Relaxed point defects in Mo3C2 (R-3c)

Each is one defect in a periodic cell, named by the atoms that it adds and removes. Nearby atoms may have rearranged, and its site needn't be the most stable one. Unless it was free, the lattice is the bulk crystal's, which may come from another functional.

One interstitial Cl atom (C32ClMo48), relaxed in r2SCAN with the lattice free:
81
Lattice="5.1747 8.9628 0 0 -17.9256 0 0 -29.876 -10.2161" pbc="T T T"
C 0.007 -44.783 -10.104
C 0.013 -35.861 -10.104
C 2.562 -31.364 -10.104
Mo 0.673 -40.327 -9.155
Mo 3.545 -24.052 -9.155
Mo 3.538 -20.74 -9.155
Mo 3.439 -29.835 -8.961
Mo 0.893 -28.381 -8.961
Mo 3.425 -26.903 -8.961
Mo 0.945 -37.352 -8.941
Mo 3.418 -35.875 -8.937
Mo 0.847 -34.306 -8.937
Mo 3.491 -32.864 -8.937
Mo 0.805 -31.426 -8.941
Mo 0.833 -25.304 -8.941
C 0.026 -38.82 -7.754
C 2.563 -25.366 -7.754
C 5.168 -20.934 -7.754
C 2.586 -34.348 -7.747
Cl 2.586 -22.398 -7.67
C 2.586 -28.373 -7.592
C 0.004 -23.862 -7.585
C 5.145 -23.902 -7.585
C 2.609 -19.43 -7.585
Mo 1.732 -32.886 -6.378
Mo 1.68 -29.858 -6.402
Mo 4.324 -28.415 -6.402
Mo 1.753 -26.847 -6.402
Mo 4.226 -25.369 -6.398
Mo 4.339 -19.492 -6.398
Mo 1.746 -17.893 -6.378
Mo 4.279 -16.415 -6.378
Mo 4.367 -13.37 -6.398
Mo 1.633 -24.056 -6.184
Mo 4.498 -22.394 -6.184
Mo 1.626 -20.744 -6.184
C 5.164 -17.939 -5.236
C 2.609 -13.432 -5.236
C 5.158 -8.935 -5.236
C 2.586 -22.398 -5.096
C 0.043 -29.84 -4.971
C 2.587 -25.438 -4.971
C 2.586 -16.423 -5.018
C 5.127 -11.916 -4.971
Mo 3.51 -17.923 -3.866
Mo 0.825 -16.473 -3.866
Mo 3.423 -14.873 -3.866
Mo 0.799 -25.433 -3.815
Mo 0.879 -22.393 -3.805
Mo 3.443 -20.923 -3.805
Mo 0.85 -19.333 -3.815
Mo 0.933 -13.464 -3.815
Mo 3.419 -12.007 -3.82
Mo 0.819 -10.39 -3.82
Mo 3.519 -8.946 -3.82
Mo 3.435 -5.952 -3.805
C 2.581 -19.379 -2.674
C 0.028 -14.941 -2.674
C 5.148 -14.948 -2.674
C 2.586 -10.448 -2.699
C 0.023 -17.897 -2.449
C 2.59 -13.466 -2.449
C 2.586 -4.472 -2.425
C 5.144 0.021 -2.449
Mo 1.749 -17.973 -1.257
Mo 1.662 -14.923 -1.257
Mo 4.321 -13.512 -1.308
Mo 1.728 -11.923 -1.318
Mo 4.292 -10.452 -1.318
Mo 1.737 -8.968 -1.318
Mo 4.372 -7.412 -1.308
Mo 1.652 -5.974 -1.303
Mo 4.353 -4.53 -1.303
Mo 1.752 -2.913 -1.303
Mo 4.238 -1.456 -1.308
Mo 4.347 1.553 -1.257
C 2.585 -7.408 -0.152
C 0.044 -3.004 -0.152
C 5.128 -3.006 -0.152
C 2.586 1.503 -0.105
C 2.586 -10.448 -0.027
